Relaxed structures from a DFT study of one Cu atom on free-standing monolayer 1T-ZrS2 with two S vacancies, one in each face and as close as they can be

They can include metastable forms and reference structures, such as a clean host or a free molecule. Learned potentials proposed many of the starting structures, and made any amorphous part.

A slab (CuS30Zr16, net moment 1 μB), relaxed in r2SCAN+rVV10:
47
Lattice="14.7135 0 0 -7.3568 12.7423 0 0 0 17" pbc="T T F"
S 4.724 2.73 6.924
S -0.908 5.848 6.941
S -2.748 9.035 6.941
S 0.923 2.612 6.982
S 11.897 2.688 6.958
S 10.089 5.827 6.959
S 2.823 5.866 6.958
S 8.274 8.963 6.957
S 0.958 9.051 6.965
S -4.634 12.239 6.982
S -0.867 12.258 6.959
S 8.313 2.674 7.059
S 6.47 5.865 7.059
S 4.631 9.128 7.121
S 2.862 12.192 7.122
Zr 2.977 1.721 8.219
Zr -0.985 1.955 8.393
Zr -2.788 4.89 8.43
Zr 0.964 4.857 8.378
Zr -4.518 7.887 8.43
Zr 2.738 7.928 8.422
Zr -0.905 7.975 8.366
Zr -6.159 10.916 8.393
Zr -2.67 11.153 8.379
Zr 0.877 11.153 8.422
Zr 6.535 1.616 8.517
Zr 10.138 1.635 8.503
Zr 8.322 4.807 8.545
Zr 4.665 4.855 8.517
Zr 6.483 7.966 8.502
Zr 4.352 11.01 8.746
Cu 6.77 12.407 9.613
S 4.553 0.568 9.812
S 2.767 3.663 9.812
S 8.293 0.535 9.946
S 12.085 0.581 9.904
S -0.859 3.794 9.928
S 10.182 3.751 9.947
S 0.919 6.906 9.861
S 4.608 6.919 9.945
S 8.337 6.946 9.946
S -2.679 6.951 9.907
S -4.503 10.105 9.928
S -0.918 10.089 9.861
S 6.544 10.179 9.904
S 6.47 3.738 9.956
S 2.644 10.024 10.076
